Relaxed structures from a DFT study of the aqueous cleavage of the Si-N bond of Si(CH3)(NH2)2-NHSiH3 (a cluster model of SiCN) by water (helped by H3PO4); 3 further explicit waters

They can include metastable forms and fragments. Learned potentials proposed many of the starting structures.

The reactants' complex (1 C, 22 H, 3 N, 8 O, 1 P and 2 Si atoms, singlet), relaxed in B3LYP-D4 in a continuum of water:
37
pbc="F F F"
C 3.397 0.339 -1.437
Si 1.866 0.392 -0.413
N 0.982 -1.164 -0.817
N 0.654 1.567 -0.775
N 2.203 0.464 1.255
Si 1.306 1.08 2.613
O -1.121 -2.42 2.499
O -1.622 -1.252 0.139
P -2.512 -0.032 0
O -3.757 -0.12 0.98
O -3.035 0.238 -1.384
O -1.725 1.244 0.565
O 0.43 -1.13 -3.593
O -1.181 1.02 -3.174
O -3.188 -0.913 3.429
H 3.962 1.279 -1.334
H 4.048 -0.493 -1.119
H 3.148 0.195 -2.5
H 0.844 -1.257 -1.853
H 1.498 -1.996 -0.507
H -0.838 1.387 0.107
H 0.918 2.537 -0.59
H 3.103 0.053 1.516
H 2.263 1.238 3.734
H 0.216 0.169 3.045
H 0.702 2.391 2.278
H -1.251 -1.991 1.61
H -0.268 -2.087 2.816
H 0.017 -1.216 -0.397
H -3.541 -0.394 1.927
H -1.908 0.745 -2.551
H -0.162 -0.336 -3.533
H 1.194 -0.837 -4.112
H 0.229 1.52 -1.709
H -1.621 1.44 -3.927
H -2.857 -0.184 3.976
H -2.393 -1.476 3.234

The products' complex (1 C, 22 H, 3 N, 8 O, 1 P and 2 Si atoms, singlet), relaxed in B3LYP-D4 in a continuum of water:
37
pbc="F F F"
C -2.154 -1.579 0.739
Si -0.431 -1.253 0.086
N 0.324 -2.44 1.547
N -1.037 -0.042 -1.309
N -2.453 2.114 0.231
Si -1.667 2.478 1.739
O 0.273 -2.314 -0.973
O 1.247 0.972 -2.85
P 2.4 1.449 -2.004
O 3.256 2.564 -2.507
O 3.282 0.112 -1.749
O 1.878 1.868 -0.552
O 1.543 0.023 3.166
O 0.882 -1.604 -3.533
O 0.468 0.025 0.684
H -2.95 -1.174 0.098
H -2.326 -2.662 0.854
H -2.261 -1.124 1.737
H 0.07 -2.142 2.493
H -0.014 -3.401 1.44
H -1.688 -0.485 -1.963
H 1.311 1.172 -0.1
H -3.379 1.686 0.303
H -0.295 2.953 1.453
H -2.351 3.539 2.536
H -1.644 1.248 2.562
H -1.539 0.748 -0.856
H 0.4 -2.061 -1.921
H 1.064 -0.642 -3.367
H 1.347 -2.487 1.514
H -0.27 0.364 -1.872
H 1.671 0.94 3.457
H 2.428 -0.372 3.202
H -2.51 2.882 -0.44
H 0.151 -1.617 -4.169
H 4.105 0.279 -1.26
H 0.869 -0.018 1.586

An intermediate (1 C, 22 H, 3 N, 8 O, 1 P and 2 Si atoms, singlet), relaxed in B3LYP-D4 in a continuum of water:
37
pbc="F F F"
C 3.155 -1.271 -0.888
Si 1.435 -0.95 -0.236
N 1.16 -2.867 0.279
N 1.545 0.959 -0.801
N 1.168 -0.474 1.435
Si 1.894 0.832 2.348
O -1.271 0.628 -2.619
O -2.25 -1.689 -0.051
P -2.716 -0.353 0.699
O -1.642 -0.138 1.873
O -4.04 -0.6 1.333
O -2.61 0.813 -0.271
O 0.104 -1.179 -1.221
O -0.666 2.672 0.005
O -4.773 2.181 -1.21
H 3.871 -0.582 -0.412
H 3.51 -2.298 -0.723
H 3.183 -1.07 -1.972
H 1.218 -3.467 -0.55
H 1.864 -3.214 0.938
H 2.404 1.428 -0.496
H 1.568 1.014 -1.824
H 1.055 -1.278 2.055
H 3.227 1.192 1.802
H 2.032 0.371 3.748
H 1.051 2.052 2.315
H -1.832 0.741 -1.81
H -0.881 1.501 -2.777
H 0.241 -3.051 0.698
H -0.686 -0.168 1.605
H -1.411 2.02 -0.021
H -1.382 -1.585 -0.532
H -0.243 -0.454 -1.807
H 0.747 1.557 -0.502
H -0.563 2.898 0.941
H -4.019 1.664 -0.836
H -5.448 2.166 -0.515

An intermediate (1 C, 22 H, 3 N, 8 O, 1 P and 2 Si atoms, singlet), relaxed in B3LYP-D4 in a continuum of water:
37
pbc="F F F"
C -0.661 2.193 -1.779
Si -0.66 0.773 -0.573
N -2.523 1.059 -0.001
N -0.144 1.059 1.087
N -1.081 -0.835 -1.162
Si -0.425 -1.5 -2.647
O -2.828 -1.06 2.049
O -0.255 -2.882 0.6
P 0.854 -2.288 1.598
O 0.058 -1.204 2.469
O 1.889 -1.547 0.765
O 1.318 -3.393 2.482
O 3.378 0.514 1.757
O 2.978 2.063 -0.444
O 1.161 0.258 -0.981
H -1.418 2.022 -2.562
H -0.933 3.126 -1.257
H 0.31 2.344 -2.27
H -2.791 0.365 0.723
H -3.192 0.968 -0.772
H -0.751 1.647 1.66
H 0.812 1.402 1.193
H 3.777 2.06 -0.994
H -0.137 -0.454 -3.658
H 0.813 -2.275 -2.403
H -1.459 -2.418 -3.187
H -1.892 -1.259 2.253
H -3.162 -1.869 1.632
H -0.598 -2.178 -0.019
H -0.022 -0.303 1.971
H -2.676 1.99 0.402
H 2.832 -0.264 1.476
H 2.937 0.857 2.549
H -2.072 -1.066 -1.076
H 3.227 1.585 0.39
H 1.483 -0.479 -0.364
H 1.854 0.987 -0.907

An intermediate (1 C, 22 H, 3 N, 8 O, 1 P and 2 Si atoms, singlet), relaxed in B3LYP-D4 in a continuum of water:
37
pbc="F F F"
C -1.519 -2.595 1.577
Si -1.16 -0.937 0.826
N -2.103 -0.52 -0.717
N -2.608 -0.065 1.835
N 0.294 -1.627 -0.401
Si 1.859 -1.976 0.428
O -0.106 0.152 1.442
O 0.954 1.942 -0.058
P 0.357 2.013 -1.479
O 0.877 3.178 -2.282
O 0.801 0.622 -2.219
O -1.172 1.887 -1.436
O -2.591 2.639 0.732
O 3.482 0.407 -2.303
O 3.626 1.901 -0.016
H -0.896 -3.416 1.198
H -2.575 -2.847 1.385
H -1.393 -2.537 2.67
H -3.118 -0.45 -0.587
H -1.773 0.44 -1.077
H -2.379 -0.061 2.834
H -2.697 0.932 1.55
H 0.48 -0.914 -1.137
H 1.559 -2.522 1.766
H 2.618 -0.718 0.507
H 2.58 -2.979 -0.387
H -3.533 -0.5 1.751
H 3.892 1.337 0.725
H 0.353 0.851 0.852
H -1.961 -1.183 -1.488
H -2.02 2.449 -0.06
H -0.035 -2.459 -0.907
H -2.062 3.233 1.284
H 1.791 0.543 -2.317
H 3.89 0.897 -3.033
H 2.627 1.937 0.031
H 3.661 0.949 -1.492
